Relaxed structures: amorphous Si85B15 oxynitride with 35% N

A learned potential made each cell by melting and quenching, and DFT then relaxed it at 0 K.

A cell of the glass, with its volume free (B6N22O40Si32), relaxed in r2SCAN+rVV10:
100
Lattice="10.8419 0 0 0 10.8419 0 0 0 10.8419" pbc="T T T"
Si 0.902 6.879 0.241
O 10.197 0.4 0.289
O 3.97 3.816 0.338
N 1.637 2.475 0.601
O 7.63 7.07 0.598
O 10.203 7.075 0.649
Si 8.896 10.278 0.682
O 10.457 4.307 0.834
Si 4.788 8.398 0.831
O 7.58 0.321 1.146
O 6.278 4.885 1.05
Si 0.435 1.255 1.231
Si 3.185 2.772 1.309
O 4.211 1.543 1.466
O 4.277 9.772 1.466
Si 6.705 6.316 1.679
O 1.253 7.674 1.754
O 1.242 0.071 1.964
B 10.097 3.637 1.96
N 5.279 7.233 2.001
N 9.126 9.138 1.979
Si 10.328 7.902 2.124
N 10.333 2.238 2.21
Si 4.332 0.237 2.409
Si 7.296 0.762 2.701
N 2.981 6.32 2.69
O 2.936 3.512 2.76
B 2.279 7.546 2.75
O 7.447 2.369 2.913
B 4.436 6.463 2.894
N 9.321 4.13 3.007
O 7.479 6.195 3.063
N 5.803 0.135 3.3
O 10.007 6.786 3.282
O 3.121 0.324 3.442
Si 9.066 2.305 3.396
O 0.194 9.194 3.364
Si 1.715 10.238 3.405
N 8.746 0.463 3.587
Si 3.146 4.849 3.62
Si 8.884 5.623 3.572
N 2.59 8.665 3.582
Si 9.484 9.799 3.598
N 4.785 5.511 3.965
B 3.483 8.571 4.741
O 1.105 0.055 4.818
Si 5.687 10.223 4.832
N 9.575 2.552 5.022
O 6.659 8.907 5.06
O 8.71 5.293 5.18
N 9.196 9.211 5.188
O 4.201 9.68 5.173
N 2.695 4.877 5.27
Si 4.146 5.835 5.551
N 3.428 7.435 5.645
Si 9.717 4.159 5.71
O 0.342 4.78 5.653
N 6.626 0.269 6.024
B 1.546 5.268 6.014
Si 7.76 9.756 5.983
Si 1.012 10.509 6.366
Si 9.84 1.901 6.502
Si 9.821 8.549 6.662
N 0.728 8.816 6.677
O 4.926 5.113 6.786
Si 2.195 7.735 6.877
O 10.609 0.612 6.977
O 1.621 6.209 7.065
O 9.42 7.033 7.096
O 2.303 0.192 7.176
N 9.633 3.354 7.286
Si 6.186 0.971 7.508
O 7.398 5.164 7.454
N 8.545 9.544 7.508
Si 5.995 4.4 7.792
O 4.758 0.269 7.942
N 6.319 2.68 7.874
Si 8.386 6.27 8.102
N 3.127 8.563 8.063
Si 3.376 10.317 8.154
N 7.413 0.59 8.715
B 8.18 10.163 8.782
Si 9.718 3.84 8.905
O 7.43 7.306 8.864
O 9.374 5.41 9.073
O 0.412 3.578 9.328
O 5.564 4.789 9.324
Si 7.234 2.182 9.355
O 8.653 2.902 9.681
Si 2.671 8.622 9.707
O 2.898 10.265 9.751
O 1.207 7.952 9.906
N 8.465 9.472 10.06
Si 7.41 8.131 10.25
O 5.912 8.7 10.549
O 6.268 2.584 10.593
Si 0.932 3.932 10.817
Si 5.523 4.024 10.763
O 1.61 5.447 10.807
O 3.511 7.825 10.834

A cell of the glass, with its volume free (B5N21O40Si32), relaxed in r2SCAN+rVV10:
98
Lattice="10.573 0 0 0 10.573 0 0 0 10.573" pbc="T T T"
O 1.374 3.851 0.165
O 7.271 3.587 0.37
Si 3.741 7.012 0.449
Si 1.922 0.009 0.653
B 4.63 0.38 0.727
O 8.317 10.117 0.72
B 4.296 2.685 0.915
N 5.339 1.601 1.112
O 2.452 7.733 1.117
N 1.011 1.383 1.228
O 9.058 5.303 1.346
O 10.257 7.334 1.262
N 3.448 0.046 1.431
B 9.052 6.67 1.416
Si 1.58 2.965 1.505
O 4.996 6.873 1.455
Si 8.014 4.123 1.685
N 7.848 7.433 1.679
N 0.942 9.621 1.842
N 3.266 2.729 1.914
Si 1.044 7.918 1.967
Si 7.979 9.124 1.982
O 8.804 2.906 2.348
Si 6.226 7.431 2.357
N 6.32 9.18 2.524
Si 0.758 0.52 2.732
Si 3.466 1.134 2.756
O 0.734 3.453 2.848
O 6.961 4.629 2.8
O 8.977 9.383 3.257
N 1.162 7.036 3.447
O 4.809 0.758 3.543
Si 9.927 2.85 3.511
O 2.124 0.856 3.645
N 10.073 1.141 3.73
O 3.243 5.083 3.829
Si 5.954 10.234 3.832
N 5.948 6.732 3.892
O 7.3 0.577 4.114
Si 6.241 5.048 4.172
Si 8.851 0.083 4.293
Si 2.481 6.403 4.333
O 5.095 3.911 4.498
O 3.473 7.672 4.518
B 3.752 4.094 4.652
O 9.352 6.203 4.695
O 9.404 3.664 4.828
Si 0.243 6.841 4.895
Si 5.015 7.619 5.03
N 5.566 9.243 5.252
O 0.115 8.301 5.549
Si 8.806 4.976 5.628
N 2.968 3.433 5.698
N 7.112 5 5.677
N 1.488 5.86 5.695
O 4.339 0.921 5.877
N 9.039 10.339 5.962
O 4.904 6.503 6.239
Si 3.319 1.945 6.536
Si 5.2 10.318 6.576
Si 1.871 4.436 6.653
Si 9.961 9.115 6.72
O 1.998 1.083 6.912
Si 6.085 5.608 6.934
O 6.611 0.479 7.029
O 0.544 3.539 7.015
O 9.32 5.373 7.13
Si 8.204 0.672 7.154
O 8.764 2.207 7.195
O 8.976 8.111 7.511
O 0.538 9.65 7.714
O 5.463 4.463 7.87
O 6.761 6.724 7.853
N 4.361 9.606 7.879
O 4.059 2.252 7.954
Si 10.072 2.768 8.008
Si 1.279 0.418 8.202
N 2.699 4.503 8.244
Si 4.218 3.724 8.621
Si 7.894 7.585 8.569
O 8.751 10.562 8.552
Si 9.681 5.401 8.737
O 0.274 1.569 8.752
O 9.526 3.83 9.122
O 0.622 5.842 9.145
B 3.724 10.309 9.095
Si 5.293 8.91 9.207
N 6.992 8.841 9.33
O 8.705 6.48 9.463
N 2.336 10.564 9.494
O 7.045 1.293 9.69
Si 1.901 4.977 9.683
O 4.419 7.632 9.686
Si 7.727 10.378 9.792
N 4.814 10.3 10.047
N 4.712 3.321 10.215
Si 6.234 2.427 10.512
O 3.089 5.63 10.556

A cell of the glass, with its volume free (B6N22O40Si32), relaxed in r2SCAN+rVV10:
100
Lattice="10.6967 0 0 0 10.6967 0 0 0 10.6967" pbc="T T T"
B 4.271 1.008 0.02
O 8.906 2.74 0.128
O 6.907 6.21 0.438
Si 7.172 9.423 0.443
O 10.527 10.064 0.422
Si 2.307 6.934 0.537
Si 8.458 6.692 0.842
N 3.35 5.688 0.861
N 8.289 8.365 1.164
B 2.965 4.566 1.354
N 4.441 1.083 1.454
O 4.267 9.062 1.53
O 6.56 10.236 1.748
Si 9.104 2.643 1.755
N 2.747 3.291 1.84
Si 10.541 0.108 1.863
O 1.801 7.773 1.863
O 9.243 1.055 1.967
N 10.501 3.635 2.021
O 5.465 3.708 2.04
O 1.072 1.167 2.182
N 9.572 6.586 2.157
Si 4.98 10.337 2.242
Si 4.287 2.564 2.272
Si 1.238 2.764 2.563
Si 9.193 8.253 2.63
Si 10.382 5.245 2.754
O 7.975 2.934 2.936
N 10.258 9.573 3.002
O 7.08 5.923 3.136
Si 5.933 4.768 3.181
N 1.332 5.548 3.276
Si 1.817 7.17 3.377
O 4.543 5.474 3.606
N 4.28 2.142 3.888
N 4.488 10.264 3.896
B 4.487 6.776 3.968
O 8.277 8.162 3.971
N 3.282 7.505 4.118
O 1.295 3.06 4.201
O 9.934 4.853 4.311
Si 7.15 7.071 4.348
N 5.577 7.675 4.35
O 0.756 7.888 4.405
B 4.122 0.827 4.509
O 6.412 3.983 4.54
Si 0.348 9.449 4.519
Si 7.576 2.797 4.558
Si 0.84 4.581 4.639
Si 4.289 8.755 4.757
O 1.543 10.593 4.752
Si 4.886 2.595 5.434
O 8.966 2.699 5.388
N 6.489 1.833 5.497
O 7.536 6.461 5.806
N 4.018 1.146 5.928
O 10.447 9.794 6.017
O 1.242 5.143 6.054
O 4.32 3.9 6.222
Si 1.033 0.167 6.354
N 3.856 8.985 6.382
O 0.26 1.563 6.656
Si 9.393 1.992 6.793
O 5.197 6.288 6.983
B 2.511 8.969 7.005
Si 4.055 10.58 7.032
O 8.322 0.78 7.099
Si 6.728 1.166 7.054
Si 1.495 6.23 7.227
Si 6.756 6.683 7.208
N 1.545 7.957 7.202
Si 4.276 5.024 7.401
N 2.281 10.374 7.444
O 7.008 8.207 7.691
N 5.735 10.59 7.695
O 2.853 5.627 7.824
O 6.392 2.426 8.024
O 9.198 3.026 8.038
B 0.383 7.938 8.145
O 7.253 5.659 8.346
N 0.135 6.457 8.25
Si 6.651 9.451 8.677
O 4.725 4.326 8.761
O 10.451 8.998 8.758
O 10.241 1.072 9.306
Si 5.634 3.114 9.256
Si 9.857 2.667 9.495
O 0.263 3.895 9.593
Si 10.626 5.525 9.676
N 8.021 10.028 9.698
Si 9.782 10.206 9.661
Si 7.433 5.258 9.892
O 4.632 2.085 9.968
N 5.837 8.91 10.105
O 3.784 10.573 10.104
O 6.77 3.812 10.159
O 3.028 8.008 10.198
N 9.057 5.661 10.301
Si 4.196 9.053 10.602
O 0.92 6.292 10.69

A cell of the glass, with its volume free (B6N22O42Si33), relaxed in r2SCAN+rVV10:
103
Lattice="10.9852 0 0 0 10.9852 0 0 0 10.9852" pbc="T T T"
Si 6.363 0.589 0.132
Si 9.564 5.052 0.064
Si 5.766 9.209 0.092
N 4.877 10.743 0.113
N 2.729 4.326 0.221
N 7.289 10.114 0.204
O 0.402 2.204 0.633
O 10.774 5.994 0.628
Si 1.791 1.395 0.712
N 9.382 8.393 0.706
Si 9.792 1.968 0.754
N 1.184 8.412 0.802
N 1.562 10.706 0.823
Si 8.809 9.99 0.908
N 9.247 3.673 1.115
Si 10.844 7.488 1.255
O 5.887 8.152 1.3
O 6.568 1.536 1.394
O 4.823 5.583 1.471
N 9.412 0.447 1.629
Si 3.549 4.606 1.558
B 1.51 9.555 1.676
O 2.349 1.769 2.231
O 4.499 3.054 2.216
Si 5.221 6.971 2.169
Si 6.038 2.527 2.508
O 6.973 3.802 2.534
O 3.771 7.548 2.62
Si 8.605 3.749 2.693
O 10.871 7.371 2.851
O 2.698 4.373 2.963
O 1.847 9.413 2.985
Si 3.098 2.804 3.205
O 6.314 6.556 3.263
O 8.776 5.224 3.422
Si 3.264 8.837 3.445
O 4.358 10.096 3.411
Si 9.246 0.365 3.507
N 9.138 2.296 3.481
O 7.768 10.531 3.516
O 10.225 9.88 3.614
O 5.951 1.804 3.944
Si 7.76 6.386 3.984
N 8.485 7.911 3.951
Si 10.171 8.28 3.984
Si 7.66 9.278 4.566
N 3.512 2.383 4.806
O 5.458 4.199 5.013
O 6.152 9.025 5.028
Si 4.727 9.765 4.985
Si 5.207 2.599 5.147
N 3.499 8.575 5.089
Si 9.209 2.351 5.181
O 10.86 7.738 5.346
N 9.442 0.686 5.352
O 7.305 6.045 5.514
O 7.825 3.083 5.69
O 10.306 3.335 5.785
O 1.817 3.678 5.95
B 2.686 2.634 6.004
Si 5.927 5.387 6.009
O 8.434 9.567 5.964
O 4.522 10.93 6.023
O 4.668 6.327 6.232
B 9.251 10.603 6.307
Si 3.531 7.489 6.362
O 2.085 6.815 6.488
Si 0.5 6.992 6.643
N 5.679 2.097 6.733
Si 0.436 3.903 6.77
O 0.03 5.464 6.958
Si 7.107 2.987 7.129
Si 4.421 1.028 7.203
N 2.912 1.864 7.212
N 6.414 4.587 7.506
O 3.991 8.386 7.607
O 9.8 10.413 7.571
O 0.066 7.975 7.853
N 8.32 2.536 8.216
N 0.46 2.839 8.184
Si 10.123 9.115 8.514
O 4.61 0.346 8.619
B 5.71 4.781 8.632
Si 2.16 2.521 8.677
O 2.779 4.033 8.654
Si 9.918 2.879 8.965
Si 3.717 8.117 9.196
O 8.904 8.269 9.266
B 8.061 1.808 9.434
N 2.98 6.711 9.534
O 9.872 4.37 9.621
O 5.018 4.91 9.656
N 2.819 9.555 9.667
O 0.012 9.817 9.684
O 6.799 1.465 9.818
Si 3.185 5.126 9.83
O 5.26 8.376 9.807
Si 3.651 0.054 9.897
N 2.57 1.463 10.084
N 9.33 1.7 10.117
B 8.865 7.633 10.495
Si 1.365 9.553 10.517
O 8.497 6.303 10.669

A cell of the glass, with its volume free (B6N22O40Si32), relaxed in r2SCAN+rVV10:
100
Lattice="10.6288 0 0 0 10.6288 0 0 0 10.6288" pbc="T T T"
N 5.254 7.192 0.236
Si 6.999 7.059 0.467
B 0.731 1.187 0.628
B 0.643 3.764 0.57
N 1.598 4.882 0.672
Si 1.081 6.538 0.89
O 10.061 3.949 1.168
N 6.754 0.911 1.399
O 10.228 6.598 1.516
Si 4.126 6.988 1.524
O 4.151 5.374 1.745
N 2.371 7.276 1.72
B 8.188 0.866 1.78
Si 2.763 4.546 1.903
O 7.615 7.095 1.941
O 0.355 1.209 1.969
O 3.355 3.03 2.001
N 8.46 2.26 2.262
O 8.539 10.29 2.366
Si 9.342 3.654 2.579
Si 9.026 6.621 2.602
O 5.872 3.251 2.747
Si 6.853 2.014 2.774
B 2.658 7.651 3.078
N 4.119 7.778 3.074
O 6.132 9.005 3.106
Si 4.381 2.939 3.273
N 8.7 5.087 3.356
N 2.07 4.735 3.482
Si 7.318 9.998 3.525
Si 0.302 0.825 3.585
O 0.606 9.869 3.663
O 4.222 1.408 3.777
O 10.361 3.313 3.778
N 9.498 7.714 3.771
B 5.034 8.569 3.811
N 6.94 0.975 4.107
O 1.776 7.706 4.133
N 1.592 1.761 4.252
Si 1.211 3.438 4.33
Si 0.326 8.442 4.368
O 4.28 3.984 4.53
O 9.669 1.042 4.639
Si 3.03 1.137 4.864
Si 2.998 4.889 4.972
Si 8.523 5.084 5.1
O 4.805 8.89 5.126
N 7.953 9.595 5.078
O 2.866 10.223 5.219
Si 8.193 0.726 5.27
Si 8.709 8.066 5.283
O 7.476 3.844 5.442
B 3.591 9.181 5.698
N 1.704 4.135 5.825
N 7.916 6.57 5.81
O 3.537 6.082 5.917
N 10.275 8.404 5.966
O 3.42 2.022 6.13
O 9.833 4.828 6.103
O 3.043 8.493 6.728
N 7.838 1.548 6.766
Si 7.097 3.178 6.898
Si 0.639 4.877 6.915
Si 2.828 6.945 7.122
N 1.171 6.506 7.301
O 5.552 2.819 7.357
Si 10.614 7.79 7.514
Si 4.083 2.122 7.566
Si 7.813 6.236 7.555
O 7.759 9.579 7.875
O 4.108 0.559 8.021
N 7.527 4.491 8.018
Si 7.948 0.554 8.147
O 1.14 1.329 8.096
O 9.226 6.993 8.068
O 0.625 3.974 8.293
N 6.458 7.099 8.259
N 0.554 9.165 8.411
O 3.599 6.82 8.545
O 3.102 2.955 8.578
Si 0.238 0.173 8.801
O 9.381 0.747 8.815
Si 1.504 2.719 8.886
Si 6.867 8.652 8.86
O 5.436 9.319 9.131
Si 5.044 6.572 9.194
O 6.885 0.923 9.263
O 5.177 4.968 9.297
Si 4.252 10.363 9.403
Si 6.693 4.453 9.574
Si 1.423 9.081 9.92
O 3.024 9.408 9.862
O 1.065 7.527 10.235
O 7.627 8.336 10.276
O 6.471 3.085 10.39
O 4.629 0.911 10.481
O 7.44 5.58 10.506
N 0.754 10.592 10.462
Si 6.155 1.499 10.579
N 0.995 2.494 10.559

A cell of the glass, with its volume free (B5N21O40Si32), relaxed in r2SCAN+rVV10:
98
Lattice="10.9527 0 0 0 10.9527 0 0 0 10.9527" pbc="T T T"
Si 9.258 5.364 0.172
N 5.046 5.855 0.227
B 6.747 2.551 0.531
O 1.402 4.779 0.546
B 8.96 1.332 0.673
N 8.083 2.479 0.974
O 5.959 3.578 0.973
Si 2.576 3.806 1.049
Si 8.721 9.492 1.161
Si 0.644 9.814 1.305
O 2.034 2.368 1.461
O 3.055 7.196 1.506
N 8.794 0.195 1.573
Si 4.231 6.104 1.728
N 9.134 4.873 1.837
O 7.315 8.821 1.793
O 10.188 9.04 1.761
N 0.553 0.466 1.982
O 3.506 4.68 2.1
O 4.596 9.265 2.149
O 1.877 9.341 2.222
B 1.446 1.549 2.385
Si 8.649 3.276 2.355
Si 3.164 8.492 2.494
Si 5.968 8.499 2.643
Si 9.995 0.646 2.769
N 5.354 6.82 2.805
O 9.822 2.277 2.903
B 9.198 5.763 2.908
O 9.128 7.121 3.079
O 7.688 3.571 3.622
O 1.643 1.897 3.692
N 3.165 7.929 4.178
O 9.94 10.77 4.163
O 9.521 5.295 4.269
O 0.56 6.938 4.255
O 5.95 8.623 4.295
Si 4.792 7.416 4.374
Si 9.941 6.971 4.526
Si 8.36 4.13 5.013
Si 1.702 7.77 5.121
O 1.003 9.244 5.123
Si 1.697 2.073 5.293
Si 10.937 10.463 5.429
O 7.373 5.349 5.469
O 4.877 6.393 5.571
O 3.226 1.874 5.783
O 0.966 3.428 5.83
O 9.469 7.814 5.801
N 0.818 0.842 6.012
N 9.093 3.093 5.985
Si 6.053 5.584 6.323
N 1.674 6.919 6.629
Si 10.514 3.456 6.724
O 5.393 4.182 6.67
N 10.13 10.262 6.947
B 3.677 1.556 7.044
O 10.42 5.1 7.133
Si 9.494 8.716 7.239
O 4.178 0.343 7.349
Si 0.204 0.673 7.601
Si 0.299 6.375 7.637
O 6.407 6.543 7.572
O 4.955 8.964 7.655
O 6.197 2.022 7.845
O 7.995 8.815 7.822
O 3.718 2.618 7.961
Si 5.19 3.261 7.954
N 10.748 2.312 8.101
Si 2.48 7.037 8.181
Si 5.348 7.557 8.277
N 10.354 7.724 8.341
O 4.018 6.636 8.453
O 2.163 8.55 8.533
Si 4.688 10.346 8.61
O 1.199 0.085 8.708
N 1.385 5.907 8.92
Si 6.899 1.306 9.103
O 8.322 2.066 9.093
N 6.486 10.606 9.077
O 5.6 4.16 9.251
Si 7.443 9.203 9.301
Si 9.817 2.586 9.512
Si 2.047 9.859 9.499
N 6.252 7.958 9.725
N 3.61 10.281 9.858
N 10.074 4.219 10.108
Si 10.382 8.179 10.069
Si 0.538 5.354 10.267
N 8.791 9.038 10.428
O 6.214 1.755 10.525
Si 6.398 6.598 10.61
N 0.755 9.274 10.619
O 9.991 1.46 10.74
O 3.543 3.561 10.723
Si 5.011 4.18 10.749
O 7.753 5.817 10.686
N 10.408 6.611 10.86
